Relaxed point defects in Ag2MgGeS4 (I-4)

Each is one defect in a periodic cell, named by the atoms that it adds and removes. Nearby atoms may have rearranged, and its site needn't be the most stable one. Unless it was free, the lattice is the bulk crystal's, which may come from another functional.

One S vacancy (Ag12Ge6Mg6S23), loosely relaxed in r2SCAN:
47
Lattice="2.8768 -8.6304 -5.4059 2.8768 8.6304 -5.4059 8.6304 -2.8768 5.4059" pbc="T T T"
Ag 5.739 0.007 -10.778
Ge 8.582 -0.007 -8.089
Ag 5.876 -2.96 -8.046
S 4.176 -4.494 -6.774
S 4.178 1.281 -6.827
S 7.26 -1.156 -6.7
Ag 8.617 -3.049 -5.629
Mg 5.788 -5.767 -5.443
Ag 2.897 -2.812 -5.368
Mg 11.541 -0.056 -5.386
Mg 5.693 5.743 -5.373
Mg 5.743 0.167 -5.312
S 10.277 -1.697 -4.089
S 4.498 -7.27 -3.961
S 7.002 -4.18 -3.986
S 4.521 -1.451 -3.958
S 4.516 4.163 -4.002
S 12.814 -4.297 -3.935
Ge 5.862 2.511 -3.055
Ag 2.878 -5.719 -2.687
Ge 11.543 -2.94 -2.714
Ge 5.766 -2.824 -2.723
Ag 8.583 -5.754 -2.639
Ag 2.821 0.056 -2.569
Ag 8.493 5.714 -2.534
Ag 8.96 -0.301 -2.449
S 7.038 3.924 -1.568
S 4.409 1.628 -1.466
S 10.092 1.662 -1.49
S 10.173 -9.907 -1.441
S 7.087 -7.456 -1.376
S 4.418 -4.069 -1.421
S 10.155 -4.107 -1.403
S 1.296 -1.638 -1.423
S 7.057 -1.553 -1.396
Ag 6.127 -5.506 -0.327
Mg 8.626 -2.819 0.023
Ag 5.65 0.077 0.03
Ag 11.476 0.108 -0.028
Mg 8.565 2.905 -0.016
S 9.866 -7.074 1.407
S 9.891 -1.277 1.416
S 7.35 1.341 1.436
S 7.36 -4.348 1.455
S 4.075 -1.344 1.461
Ge 8.609 -5.743 2.675
Ge 8.621 0.024 2.711

Sr in place of one Ag atom (Ag11Ge6Mg6S24Sr, charge +1), loosely relaxed in r2SCAN:
48
Lattice="2.8768 -8.6304 -5.4059 2.8768 8.6304 -5.4059 8.6304 -2.8768 5.4059" pbc="T T T"
Ag 5.78 -2.967 -8.081
S 7.292 -1.231 -6.909
S 4.128 1.17 -6.762
S 4.231 -4.515 -6.747
Mg 5.929 -5.75 -5.507
Ag 8.573 -2.86 -5.454
Mg 11.354 0.006 -5.47
Ag 2.944 -2.845 -5.379
Mg 5.777 -0.045 -5.405
S 4.701 -7.485 -4.275
S 7.046 1.566 -4.086
S 7.005 -4.192 -3.969
S 10.252 -1.595 -4.006
S 4.514 -1.518 -3.964
S 4.549 4.21 -4.031
S 12.73 -4.281 -3.921
Sr 2.915 -5.748 -2.94
Ge 5.827 -8.682 -2.77
Ag 8.683 0.055 -2.797
Ge 5.814 2.87 -2.759
Ag 8.641 -5.737 -2.715
Ge 11.443 -2.945 -2.685
Ge 5.824 -2.792 -2.696
Ag 2.85 0.032 -2.699
Ag 8.673 5.781 -2.486
S 7.027 -7.331 -1.485
S 1.319 -1.623 -1.459
S 7.174 -1.541 -1.461
S 4.512 1.583 -1.497
S 10.124 -4.157 -1.38
S 4.493 -3.98 -1.352
S 10.165 1.641 -1.44
S 7.074 4.105 -1.393
S 10.216 -9.815 -1.274
Ag 5.797 -5.691 -0.025
Mg 2.879 -2.774 0.043
Mg 8.622 -2.828 0.023
Ag 5.791 -0.009 0.008
Ag 11.501 0.054 0
Mg 8.608 2.838 0.012
Ag 11.393 5.623 0.023
S 9.669 -6.92 1.225
S 9.886 -1.29 1.445
S 7.294 -4.296 1.459
S 4.269 -1.398 1.477
S 7.378 1.321 1.468
Ge 8.537 -5.668 2.682
Ge 8.639 0.013 2.754

Sr in place of one Ag atom (Ag11Ge6Mg6S24Sr, charge -1), loosely relaxed in r2SCAN:
48
Lattice="2.8768 -8.6304 -5.4059 2.8768 8.6304 -5.4059 8.6304 -2.8768 5.4059" pbc="T T T"
Ag 5.701 -3.134 -7.84
S 4.36 1.245 -7.109
S 7.305 -1.272 -6.892
S 4.174 -4.726 -6.612
Ag 3.216 2.974 -5.715
Mg 6.024 -5.777 -5.524
Ag 8.574 -2.95 -5.47
Ag 3.033 -2.817 -5.473
Mg 5.801 0.059 -5.501
Mg 11.034 0.031 -5.132
S 4.865 -7.621 -4.339
S 7.096 1.633 -4.127
S 4.591 -1.475 -4.035
S 4.549 4.288 -4.008
S 7.045 -4.258 -3.904
S 12.689 -4.414 -3.834
S 9.964 -1.641 -3.761
Sr 2.883 -5.703 -3.694
Ag 2.759 0.046 -2.964
Ge 5.818 2.898 -2.792
Ge 5.88 -8.732 -2.73
Ag 8.696 -5.876 -2.72
Ge 11.45 -2.941 -2.706
Ge 5.787 -2.835 -2.727
Ag 8.499 0.16 -2.561
Ag 8.838 6.02 -2.109
S 4.318 -4.082 -1.574
S 4.507 1.55 -1.609
S 1.382 -1.55 -1.482
S 6.97 -7.324 -1.399
S 10.162 -4.183 -1.391
S 7.042 -1.614 -1.374
S 10.209 1.733 -1.429
S 7.108 4.11 -1.438
S 10.003 -9.829 -0.433
Ag 5.811 -5.435 -0.013
Mg 2.945 -2.779 0.01
Mg 8.731 -2.784 -0.005
Mg 8.547 2.798 0.043
Ag 5.726 0.077 0.067
Ag 11.431 5.446 0.126
S 10.182 -1.203 1.018
S 9.472 -6.68 1.108
S 7.402 1.282 1.454
S 7.242 -4.037 1.555
S 4.352 -1.489 1.577
Ge 8.492 -5.503 2.684
Ge 8.546 -0.446 2.717

Sr in place of one Ag atom (Ag11Ge6Mg6S24Sr, charge -3), loosely relaxed in r2SCAN:
48
Lattice="2.8768 -8.6304 -5.4059 2.8768 8.6304 -5.4059 8.6304 -2.8768 5.4059" pbc="T T T"
Ag 6.009 -2.686 -8.362
S 4.71 -4.261 -6.99
S 4.306 1.286 -6.99
S 7.304 -1.082 -6.908
Mg 11.234 -0.301 -5.708
Ag 3.077 -2.998 -5.475
Ag 8.625 -2.735 -5.503
Mg 5.911 -5.52 -5.384
Mg 5.671 -0.004 -5.439
Ag 8.422 2.995 -5.217
S 4.595 4.133 -4.13
S 12.602 -4.208 -3.956
S 4.489 -1.52 -3.905
S 6.936 1.428 -3.906
S 4.602 -6.81 -3.773
S 7.154 -4.081 -3.83
S 10.117 -1.502 -3.834
Ag 8.899 4.712 -2.874
Ge 5.749 -8.378 -2.753
Ag 2.452 -4.807 -2.707
Ag 2.658 -0.058 -2.673
Ge 5.638 2.787 -2.68
Ge 11.431 -2.858 -2.628
Ge 5.791 -2.803 -2.61
Ag 8.71 -5.813 -2.508
Ge 11.838 2.552 -2.501
Ag 8.623 0.042 -2.404
S 4.348 1.552 -1.37
S 6.934 4.046 -1.391
S 6.969 -7.238 -1.298
S 10.24 -4.127 -1.27
S 4.367 -4.001 -1.336
S 7.062 -1.629 -1.213
S 1.163 -1.446 -1.153
S 10.047 1.736 -1.223
Ag 11.515 -0.035 -0.156
Sr 11.162 -10.794 0.014
Mg 2.812 -2.685 0.047
Mg 8.664 -2.92 0.169
Ag 5.881 0.161 0.202
Mg 8.431 2.822 0.156
S 10.411 -7.982 0.362
S 7.806 -4.94 1.196
S 9.988 -1.332 1.313
S 3.973 -1.062 1.313
S 7.462 1.315 1.702
Ge 8.784 -0.128 3.066
S 6.352 -1.733 3.471

Sr in place of one Ag atom (Ag11Ge6Mg6S24Sr, charge -2, atomic moments summing to 0.7 μB), loosely relaxed in r2SCAN:
48
Lattice="2.8768 -8.6304 -5.4059 2.8768 8.6304 -5.4059 8.6304 -2.8768 5.4059" pbc="T T T"
Sr 5.976 -0.276 -9.862
Ag 5.67 -3.225 -7.973
S 4.326 1.124 -7.263
S 7.058 -1.296 -7.059
S 4.058 -4.704 -6.859
Ag 3.18 2.764 -5.77
Ag 8.542 -2.784 -5.683
Mg 5.854 -5.554 -5.544
Mg 5.642 -0.066 -5.536
Ag 2.965 -3.017 -5.411
Mg 11.469 -0.106 -5.06
S 6.95 1.537 -4.154
S 4.503 4.247 -4.187
S 7.141 -4.122 -4.018
S 4.499 -1.554 -3.976
S 9.973 -1.623 -3.882
S 4.96 -6.961 -3.815
S 12.328 -4.602 -3.827
Ag 3.07 -5.512 -2.945
Ag 2.743 0.019 -2.884
Ge 5.695 2.887 -2.875
Ag 8.696 -5.728 -2.714
Ge 11.284 -3.004 -2.719
Ge 5.859 -2.834 -2.74
Ag 8.552 0.183 -2.634
Ge 6.05 -8.534 -2.492
S 4.343 1.676 -1.603
S 7.021 4.172 -1.64
S 4.59 -4.118 -1.413
S 1.44 -1.595 -1.35
S 7.109 -1.571 -1.408
S 10.2 1.697 -1.368
S 10.117 -4.176 -1.25
S 7.404 -7.231 -1.111
S 10.134 -10.18 -0.616
Mg 8.346 2.793 -0.168
Ag 5.641 0.094 -0.136
Mg 3.081 -2.863 -0.022
Ag 5.902 -5.668 0.136
Mg 8.666 -2.782 0.062
S 10.138 -1.248 1.102
S 7.195 1.373 1.295
S 4.279 -1.351 1.407
S 9.85 -6.993 1.518
S 7.382 -4.218 1.602
Ge 8.366 -0.364 2.594
Ge 8.631 -5.637 2.779
Ag 5.852 -2.554 3.012

Sr in place of one Ag atom (Ag11Ge6Mg6S24Sr, atomic moments summing to 0.6 μB), loosely relaxed in r2SCAN:
48
Lattice="2.8768 -8.6304 -5.4059 2.8768 8.6304 -5.4059 8.6304 -2.8768 5.4059" pbc="T T T"
Ag 5.811 -2.93 -8.108
Ag 5.743 2.809 -8.116
S 4.178 -4.482 -6.861
S 7.264 -1.207 -6.899
S 4.198 1.206 -6.825
Mg 5.827 -5.619 -5.46
Ag 8.613 -2.771 -5.482
Mg 5.766 -0.014 -5.402
Mg 11.481 -0.003 -5.379
Ag 2.877 2.819 -5.386
Ag 8.648 2.934 -5.318
S 7.09 -4.154 -4.006
S 4.51 -1.567 -4.026
S 10.247 -1.565 -3.973
S 7.015 1.534 -3.989
S 4.523 4.194 -4.033
S 4.667 -7.099 -3.926
S 12.584 -4.368 -3.861
Ag 8.542 5.686 -2.774
Ge 5.848 -8.585 -2.685
Ag 8.602 -5.751 -2.654
Ge 5.771 -2.883 -2.73
Ag 2.905 -0.011 -2.717
Ag 8.659 0.027 -2.66
Ge 5.753 2.868 -2.728
Ge 11.413 -2.907 -2.63
S 10.02 -9.793 -1.571
S 4.484 -4.197 -1.473
S 1.547 -1.796 -1.498
S 7.065 -1.585 -1.457
S 4.388 1.646 -1.456
S 10.181 1.593 -1.353
S 7.044 4.135 -1.412
S 7.104 -7.332 -1.318
S 10.084 -4.109 -1.326
Ag 5.705 0.01 -0.057
Mg 8.547 2.809 -0.057
Ag 11.487 -5.753 -0.008
Mg 3.033 -2.969 0.013
Mg 8.524 -2.826 0.033
Sr 0.031 -0.029 -0.002
S 9.986 -7.227 1.369
S 4.174 -1.34 1.405
S 7.291 1.351 1.387
S 7.369 -4.367 1.482
S 9.845 -1.341 1.454
Ge 8.677 -5.86 2.639
Ge 8.589 0.061 2.642

Sr in place of one Ag atom (Ag11Ge6Mg6S24Sr, charge +1), loosely relaxed in HSE06:
48
Lattice="2.8768 -8.6304 -5.4059 2.8768 8.6304 -5.4059 8.6304 -2.8768 5.4059" pbc="T T T"
Ag 5.777 -2.972 -8.091
S 7.285 -1.229 -6.907
S 4.118 1.154 -6.753
S 4.228 -4.516 -6.741
Mg 5.924 -5.754 -5.515
Ag 8.575 -2.856 -5.454
Mg 11.354 0.002 -5.478
Ag 2.927 -2.832 -5.39
Mg 5.777 -0.046 -5.4
S 4.729 -7.504 -4.27
S 7.033 1.571 -4.084
S 6.999 -4.197 -3.981
S 10.256 -1.591 -4.007
S 4.52 -1.526 -3.969
S 4.558 4.197 -4.027
S 12.722 -4.28 -3.93
Sr 2.905 -5.76 -2.928
Ag 8.675 0.053 -2.793
Ge 5.82 2.873 -2.751
Ge 5.835 -8.689 -2.746
Ag 8.647 -5.734 -2.714
Ge 11.447 -2.939 -2.699
Ge 5.838 -2.79 -2.711
Ag 2.852 0.029 -2.702
Ag 8.671 5.784 -2.496
S 7.033 -7.328 -1.477
S 7.168 -1.553 -1.454
S 4.51 1.591 -1.501
S 10.127 -4.131 -1.387
S 4.504 -3.963 -1.368
S 1.33 -1.624 -1.443
S 10.163 1.653 -1.446
S 7.076 4.101 -1.388
S 10.217 -9.807 -1.284
Ag 5.793 -5.679 -0.018
Mg 2.883 -2.79 0.044
Mg 8.619 -2.83 0.025
Ag 5.788 -0.002 0.008
Ag 11.491 0.054 0.004
Mg 8.605 2.835 0.013
Ag 11.4 5.627 0.019
S 9.646 -6.915 1.221
S 9.871 -1.293 1.445
S 7.31 -4.308 1.462
S 4.249 -1.392 1.467
S 7.39 1.313 1.474
Ge 8.548 -5.66 2.697
Ge 8.648 0.014 2.759

Sr in place of one Ag atom (Ag11Ge6Mg6S24Sr, charge -1), loosely relaxed in HSE06:
48
Lattice="2.8768 -8.6304 -5.4059 2.8768 8.6304 -5.4059 8.6304 -2.8768 5.4059" pbc="T T T"
Ag 5.683 -3.146 -7.851
S 4.345 1.225 -7.095
S 7.299 -1.28 -6.891
S 4.171 -4.744 -6.603
Ag 3.207 2.979 -5.712
Mg 6.024 -5.787 -5.531
Ag 8.579 -2.949 -5.465
Ag 3.029 -2.818 -5.496
Mg 5.808 0.055 -5.498
Mg 11.047 0.019 -5.132
S 4.889 -7.639 -4.335
S 7.076 1.641 -4.118
S 4.596 -1.489 -4.046
S 4.563 4.275 -4.005
S 7.037 -4.267 -3.916
S 12.671 -4.412 -3.836
S 9.957 -1.635 -3.757
Sr 2.862 -5.72 -3.7
Ag 2.753 0.051 -2.977
Ge 5.82 2.903 -2.774
Ge 5.878 -8.737 -2.706
Ag 8.709 -5.879 -2.715
Ge 11.446 -2.93 -2.727
Ge 5.805 -2.831 -2.748
Ag 8.488 0.163 -2.547
Ag 8.836 6.034 -2.115
S 4.337 -4.055 -1.584
S 4.506 1.55 -1.613
S 1.38 -1.536 -1.475
S 6.981 -7.336 -1.391
S 10.174 -4.16 -1.398
S 7.035 -1.63 -1.369
S 10.208 1.753 -1.432
S 7.112 4.103 -1.425
S 10.013 -9.819 -0.442
Ag 5.812 -5.43 -0.006
Mg 2.939 -2.783 0.008
Mg 8.739 -2.778 -0.005
Mg 8.543 2.79 0.05
Ag 5.732 0.084 0.07
Ag 11.427 5.454 0.129
S 10.163 -1.191 1.023
S 9.46 -6.682 1.107
S 7.413 1.273 1.458
S 7.267 -4.041 1.556
S 4.328 -1.473 1.568
Ge 8.505 -5.501 2.689
Ge 8.557 -0.434 2.711

Sr in place of one Ag atom (Ag11Ge6Mg6S24Sr, atomic moments summing to 0.7 μB), loosely relaxed in HSE06:
48
Lattice="2.8768 -8.6304 -5.4059 2.8768 8.6304 -5.4059 8.6304 -2.8768 5.4059" pbc="T T T"
Ag 5.734 -2.968 -8.041
S 7.254 -1.216 -6.878
S 4.095 1.194 -6.813
S 4.211 -4.554 -6.692
Mg 5.952 -5.816 -5.534
Ag 8.557 -2.893 -5.477
Ag 14.27 -2.971 -5.372
Ag 2.882 -2.823 -5.41
Mg 5.691 -0.035 -5.4
Mg 11.369 0 -5.448
Mg 5.728 5.79 -5.315
S 4.69 -7.484 -4.226
S 7.061 -4.321 -4.07
S 7.018 1.54 -4.097
S 10.236 -1.608 -4.038
S 4.448 -1.503 -4.021
S 4.504 4.178 -3.967
S 12.709 -4.283 -3.933
Sr 2.965 -5.709 -2.861
Ag 8.596 -5.794 -2.767
Ag 8.672 0.029 -2.769
Ge 5.807 2.828 -2.754
Ge 5.802 -8.688 -2.722
Ge 11.42 -2.943 -2.711
Ge 5.878 -2.79 -2.694
Ag 2.86 -0.052 -2.731
Ag 8.68 5.771 -2.556
S 4.519 1.521 -1.522
S 7.016 -7.356 -1.439
S 10.088 -4.146 -1.431
S 1.316 -1.637 -1.399
S 10.158 1.655 -1.442
S 7.094 4.077 -1.439
S 10.19 -9.823 -1.297
S 4.443 -3.984 -1.273
S 7.251 -1.472 -1.342
Ag 5.784 -5.671 -0.003
Mg 8.668 -2.8 0.038
Ag 11.465 0.05 0.009
Mg 8.587 2.831 0.011
Ag 5.773 -0.009 0.057
S 9.678 -6.952 1.275
S 7.355 -4.319 1.451
S 4.208 -1.393 1.491
S 9.916 -1.308 1.507
S 7.414 1.314 1.5
Ge 8.561 -5.669 2.715
Ge 8.656 0 2.774

One Ag vacancy (Ag15Ge8Mg8S32), relaxed in r2SCAN:
63
Lattice="-11.5071 0 0 0 -11.5071 0 17.2607 17.2607 10.8119" pbc="T T T"
Mg -8.647 -8.639 0.083
Mg -2.86 -8.621 0.083
Ag -0.047 -5.79 0.098
Ag 0.047 0.036 0.098
S -7.348 -7.055 1.436
S -4.154 -4.414 1.405
S 1.653 -4.413 1.409
S -7.353 -1.34 1.405
S -1.653 -1.34 1.409
S -4.16 1.302 1.436
S -1.611 -7.121 1.529
S 1.611 1.367 1.529
Ge -2.882 -5.754 2.673
Ge 2.876 -5.748 2.733
Ag -5.754 -2.877 2.703
Ag 0 -2.877 2.666
Ge -2.876 -0.005 2.733
Ge 2.882 0 2.673
Ag -5.754 2.877 2.74
S -1.51 1.266 3.877
S 1.51 4.488 3.877
S -1.575 -4.471 3.97
S 4.217 -4.476 4.001
S -4.217 -1.277 4.001
S 1.575 -1.283 3.97
S 4.217 1.224 3.997
S -4.217 4.529 3.997
Mg -0.009 0.017 5.323
Ag -2.84 2.83 5.308
Ag 2.84 2.923 5.308
Mg 0.009 5.737 5.323
Mg 5.759 -0.016 5.43
Mg 5.748 5.769 5.43
Ag 2.879 8.629 5.451
Ag 8.629 8.631 5.451
S 1.264 1.547 6.783
S 7.02 1.565 6.817
S 4.487 4.188 6.817
S 10.243 4.207 6.783
S 1.228 7.281 6.821
S 10.279 9.979 6.821
S 7.003 7.304 6.872
S 4.504 9.957 6.872
Ge 5.754 2.877 8.109
Ge 11.507 2.877 8.053
Ag 8.652 5.738 8.121
Ag 2.892 5.775 8.097
Ge 11.507 8.63 8.109
Ag 2.855 11.523 8.121
Ag 8.615 11.486 8.097
Ge 5.754 8.63 8.165
S 12.834 4.127 9.346
S 10.181 13.134 9.346
S 7.065 4.143 9.401
S 4.424 7.366 9.435
S 10.158 7.402 9.397
S 7.083 9.895 9.435
S 12.856 9.859 9.397
S 4.442 13.117 9.401
Ag 11.506 5.752 10.767
Ag 11.508 11.509 10.767
Mg 8.646 14.39 10.788
Mg 14.368 14.378 10.788
